Relaxed structures: I4/mmm Pt2Si(101) on C2/m AlNbO4(20-1)

4 cells of Pt2Si(101) on 2 of AlNbO4(20-1), with [010] along [010]; the film is strained by +3.4% and −4.7% in the plane and +1.5% along its normal. The learned potential PET-MAD placed the film on the substrate, for up to three pairs of terminations. DFT then relaxed up to 6 Å on each side of the interface, with the rest of the substrate held and the rest of the film rigid, and the same atoms of each slab alone.

The interface (16 Al, 16 Nb, 64 O, 32 Pt and 16 Si atoms), relaxed in r2SCAN+rVV10:
144
Lattice="3.7549 0 0 0 14.7673 0 0 0 48" pbc="T T F"
O 0.001 5.112 6.717
O 1.878 12.496 6.717
Nb 1.879 5.038 7.437
Nb 0.002 12.422 7.437
O 1.877 3.496 8.333
O 0 10.88 8.333
O 1.874 6.371 8.599
O 3.752 13.755 8.599
O 0 1.669 9.266
O 1.877 9.052 9.266
Al 1.877 2.072 9.486
Al 0 9.456 9.486
Al 0.001 0.053 10.166
Al 1.879 7.437 10.166
O 1.878 0.377 10.365
O 0 7.761 10.365
O 1.877 2.94 11.074
O 1.877 5.833 11.119
O 0 10.323 11.074
O 3.754 13.217 11.119
O 0 0.974 11.957
O 1.877 8.357 11.957
Nb 1.878 4.42 12.215
Nb 0 11.804 12.215
Nb 1.877 1.071 12.506
Nb 3.754 8.455 12.506
O 0 4.503 12.776
O 1.877 11.887 12.776
O 1.877 2.557 13.633
O 0 7.04 13.603
O 0 9.941 13.633
O 1.877 14.423 13.603
O 1.877 5.062 14.305
O 0 12.446 14.305
Al 0 5.431 14.482
Al 1.877 12.815 14.482
Al 1.877 3.363 15.29
Al 0 10.747 15.29
O 0 3.732 15.466
O 1.877 11.116 15.466
O 0 6.237 16.139
O 1.877 13.621 16.139
O 1.877 1.754 16.168
O 0 9.138 16.168
O 1.877 4.29 16.996
O 0 11.674 16.996
Nb 1.877 0.342 17.272
Nb 0 7.725 17.272
Nb 0 4.408 17.549
Nb 1.877 11.792 17.549
O 0 0.459 17.824
O 1.877 7.843 17.824
O 0 2.995 18.653
O 0 5.896 18.682
O 1.877 10.379 18.653
O 1.877 13.28 18.682
O 1.877 1.018 19.355
O 0 8.401 19.355
Al 0 1.387 19.531
Al 1.877 8.77 19.531
Al 0 6.702 20.339
Al 1.877 14.086 20.339
O 1.877 7.071 20.515
O 0 14.455 20.515
O 0 2.193 21.188
O 0 5.094 21.218
O 1.877 9.576 21.188
O 1.877 12.477 21.218
O 1.877 0.246 22.043
O 0.001 7.63 22.043
Nb 3.754 3.683 22.32
Nb 1.879 11.066 22.32
Nb 3.754 0.349 22.594
Nb 1.878 7.733 22.594
O 1.877 3.791 22.863
O 0.001 11.175 22.863
O 0.001 1.826 23.748
O 1.882 6.314 23.683
O 1.877 9.21 23.748
O 3.751 13.698 23.683
O 0 4.393 24.432
O 1.879 11.776 24.433
Al 1.876 4.713 24.639
Al 0.003 12.096 24.639
Al 0.004 2.704 25.335
Al 1.874 10.088 25.335
O 1.883 3.102 25.548
O 3.75 10.486 25.548
O 1.825 5.759 26.204
O 0.056 13.143 26.204
O 0.041 1.305 26.502
O 1.839 8.688 26.502
Nb 1.8 7.113 27.347
Nb 0.082 14.497 27.347
O 3.671 7.053 28.021
O 1.967 14.436 28.022
Pt 2.738 6.704 29.979
Pt 2.902 14.088 29.979
Pt 0.93 3.037 30.154
Pt 0.955 10.42 30.154
Si 2.808 4.332 30.703
Si 2.832 11.715 30.703
Si 0.939 0.602 30.787
Si 0.947 7.985 30.787
Pt 0.939 5.568 31.625
Pt 0.947 12.952 31.625
Pt 2.806 1.816 31.652
Pt 2.835 9.2 31.652
Pt 2.83 4.298 33.238
Pt 2.81 11.681 33.237
Pt 0.939 0.598 33.273
Pt 0.947 7.981 33.273
Si 2.818 1.91 34.106
Si 0.946 5.591 34.099
Si 2.823 9.293 34.106
Si 0.94 12.974 34.099
Pt 0.943 3.21 34.95
Pt 2.821 6.902 34.95
Pt 0.943 10.594 34.95
Pt 2.821 14.286 34.95
Pt 2.821 2.023 36.583
Pt 0.943 5.715 36.583
Pt 2.821 9.407 36.583
Pt 0.943 13.099 36.583
Si 0.944 3.332 37.412
Si 2.821 7.023 37.412
Si 0.944 10.715 37.412
Si 2.821 14.407 37.412
Pt 0.944 0.945 38.283
Pt 2.821 4.637 38.283
Pt 0.944 8.329 38.283
Pt 2.821 12.021 38.283
Pt 0.942 3.352 39.851
Pt 2.82 7.044 39.851
Pt 0.942 10.736 39.851
Pt 2.82 14.428 39.851
Si 0.942 0.818 40.831
Si 2.82 4.51 40.831
Si 0.942 8.202 40.831
Si 2.82 11.894 40.831
Pt 2.82 2.106 41.348
Pt 0.942 5.797 41.348
Pt 2.82 9.489 41.348
Pt 0.942 13.181 41.348

The strained slab of I4/mmm Pt2Si(101) alone (32 Pt and 16 Si atoms), relaxed in r2SCAN+rVV10:
48
Lattice="3.7549 0 0 0 14.7673 0 0 0 25.6" pbc="T T F"
Pt 0.945 3.109 7.178
Pt 2.823 6.801 7.178
Pt 0.945 10.493 7.178
Pt 2.823 14.185 7.178
Si 0.946 0.693 7.759
Si 2.823 4.385 7.759
Si 0.946 8.076 7.759
Si 2.823 11.768 7.759
Pt 2.823 1.882 8.683
Pt 0.946 5.574 8.683
Pt 2.823 9.266 8.683
Pt 0.946 12.958 8.683
Pt 0.945 0.628 10.285
Pt 2.823 4.32 10.285
Pt 0.946 8.012 10.285
Pt 2.823 11.704 10.285
Si 2.823 1.932 11.142
Si 0.945 5.624 11.142
Si 2.823 9.316 11.142
Si 0.946 13.008 11.142
Pt 0.945 3.237 11.986
Pt 2.823 6.929 11.986
Pt 0.945 10.621 11.986
Pt 2.823 14.313 11.986
Pt 2.823 2.05 13.618
Pt 0.945 5.742 13.618
Pt 2.823 9.434 13.618
Pt 0.945 13.126 13.618
Si 0.946 3.359 14.447
Si 2.824 7.051 14.447
Si 0.946 10.742 14.447
Si 2.824 14.434 14.447
Pt 0.946 0.973 15.319
Pt 2.823 4.664 15.319
Pt 0.946 8.356 15.319
Pt 2.823 12.048 15.319
Pt 0.945 3.379 16.887
Pt 2.822 7.071 16.887
Pt 0.945 10.763 16.887
Pt 2.822 14.455 16.887
Si 0.944 0.846 17.867
Si 2.822 4.537 17.867
Si 0.944 8.229 17.867
Si 2.822 11.921 17.867
Pt 2.822 2.133 18.384
Pt 0.944 5.825 18.384
Pt 2.822 9.517 18.384
Pt 0.944 13.208 18.384
